Relaxed structures: Pb(111) on YOF(0001) (rhombohedral oxyfluoride structure)

The metal film is strained to fit the substrate, and the learned potential PET-MAD placed it. DFT then relaxed the substrate's upper half and the film's two nearest planes, with the rest of the film rigid.

The strained film alone (36 Pb atoms), relaxed in r2SCAN+rVV10:
36
Lattice="-1.893 9.8363 0 -7.572 -6.5575 0 0 0 34.3126" pbc="T T F"
Pb -7.623 -5.642 19.784
Pb -8.26 -2.36 19.821
Pb -2.572 -1.263 19.77
Pb -5.723 -0.169 19.805
Pb -8.882 0.924 19.829
Pb -3.202 2.016 19.782
Pb -5.108 -3.444 19.856
Pb -6.351 3.113 19.854
Pb -3.849 5.301 19.859
Pb -6.366 -2.011 22.612
Pb -3.837 0.18 22.595
Pb -6.981 1.27 22.609
Pb -1.318 2.355 22.566
Pb -7.627 4.546 22.647
Pb -1.947 5.645 22.588
Pb -2.575 8.924 22.575
Pb -4.465 3.458 22.652
Pb -5.106 6.748 22.655
Pb -6.993 -3.818 25.702
Pb -4.469 -1.632 25.702
Pb -7.624 -0.54 25.702
Pb -1.945 0.553 25.702
Pb -5.1 1.646 25.702
Pb -8.255 2.739 25.702
Pb -2.576 3.832 25.702
Pb -5.731 4.925 25.702
Pb -3.207 7.111 25.702
Pb -7.624 -5.64 28.562
Pb -5.1 -3.454 28.562
Pb -8.255 -2.361 28.562
Pb -2.576 -1.268 28.562
Pb -5.731 -0.175 28.562
Pb -8.886 0.918 28.562
Pb -3.207 2.011 28.562
Pb -6.362 3.103 28.562
Pb -3.838 5.289 28.562

The substrate's slab alone (28 F, 28 O and 28 Y atoms), relaxed in r2SCAN+rVV10:
84
Lattice="-1.893 9.8363 0 -7.572 -6.5575 0 0 0 34.3126" pbc="T T F"
F -5.68 -3.28 5.5
F -7.573 -0.001 5.5
F -3.787 -0.001 5.5
F -0.001 -0.001 5.5
F -5.68 3.277 5.5
F -1.894 3.277 5.5
F -3.787 6.556 5.5
Y -7.572 -2.187 6.562
Y -3.787 -2.187 6.562
Y -5.679 1.092 6.562
Y -1.893 1.092 6.562
Y -7.572 4.37 6.562
Y -3.787 4.37 6.562
Y -1.893 7.649 6.562
O -7.573 -4.373 7.127
O -5.68 -1.094 7.127
O -1.894 -1.094 7.127
O -7.573 2.185 7.127
O -3.787 2.185 7.127
O -5.68 5.463 7.127
O -1.894 5.463 7.127
O -7.572 -2.187 8.813
O -3.786 -2.187 8.813
O -5.679 1.092 8.813
O -1.893 1.092 8.813
O -7.572 4.371 8.813
O -3.786 4.371 8.813
O -1.893 7.65 8.813
Y -7.572 -4.372 9.375
Y -5.679 -1.094 9.375
Y -1.893 -1.094 9.375
Y -7.572 2.185 9.375
Y -3.786 2.185 9.375
Y -5.679 5.464 9.375
Y -1.893 5.464 9.375
F -5.679 -3.279 10.426
F -7.572 0 10.426
F -3.786 0 10.426
F 0 0 10.426
F -5.679 3.279 10.426
F -1.893 3.279 10.426
F -3.786 6.557 10.426
F -7.572 -4.372 11.783
F -5.679 -1.093 11.783
F -1.893 -1.093 11.783
F -7.572 2.186 11.783
F -3.786 2.186 11.783
F -5.679 5.465 11.783
F -1.893 5.465 11.783
Y -5.679 -3.28 12.832
Y -7.572 -0.001 12.832
Y -3.786 -0.001 12.832
Y 0 -0.001 12.832
Y -5.679 3.278 12.832
Y -1.893 3.278 12.832
Y -3.786 6.557 12.832
O -7.572 -2.187 13.394
O -3.787 -2.187 13.394
O -5.68 1.092 13.394
O -1.893 1.092 13.394
O -7.572 4.371 13.394
O -3.787 4.371 13.394
O -1.893 7.65 13.394
O -5.68 -3.28 15.077
O -7.573 -0.001 15.077
O -3.787 -0.001 15.077
O -0.001 -0.001 15.077
O -5.68 3.278 15.077
O -1.894 3.278 15.077
O -3.787 6.556 15.077
Y -7.573 -2.187 15.642
Y -3.787 -2.187 15.642
Y -5.68 1.092 15.642
Y -1.894 1.092 15.642
Y -7.573 4.371 15.642
Y -3.787 4.371 15.642
Y -1.894 7.649 15.642
F -7.573 -4.373 16.704
F -5.68 -1.094 16.704
F -1.894 -1.094 16.704
F -7.573 2.185 16.704
F -3.787 2.185 16.704
F -5.68 5.464 16.704
F -1.894 5.464 16.704

The strained film alone (36 Pb atoms), relaxed in r2SCAN+rVV10:
36
Lattice="-1.893 9.8363 0 -7.572 -6.5575 0 0 0 34.3126" pbc="T T F"
Pb -7.622 -5.629 18.786
Pb -5.098 -3.443 18.786
Pb -8.253 -2.35 18.786
Pb -2.574 -1.257 18.785
Pb -5.729 -0.164 18.786
Pb -8.884 0.928 18.786
Pb -3.205 2.021 18.786
Pb -6.36 3.114 18.786
Pb -3.836 5.3 18.786
Pb -6.368 -1.98 21.554
Pb -3.844 0.206 21.554
Pb -6.999 1.299 21.554
Pb -1.32 2.392 21.554
Pb -4.475 3.485 21.554
Pb -7.63 4.578 21.554
Pb -1.951 5.671 21.554
Pb -5.106 6.764 21.554
Pb -2.582 8.95 21.554
Pb -6.996 -3.804 24.645
Pb -4.472 -1.618 24.645
Pb -7.627 -0.525 24.645
Pb -1.948 0.568 24.645
Pb -5.103 1.661 24.645
Pb -8.258 2.754 24.645
Pb -2.579 3.847 24.645
Pb -5.734 4.94 24.645
Pb -3.21 7.126 24.645
Pb -7.627 -5.625 27.505
Pb -5.103 -3.439 27.505
Pb -8.258 -2.346 27.505
Pb -2.579 -1.253 27.505
Pb -5.734 -0.161 27.505
Pb -8.889 0.932 27.505
Pb -3.21 2.025 27.505
Pb -6.365 3.118 27.505
Pb -3.841 5.304 27.505
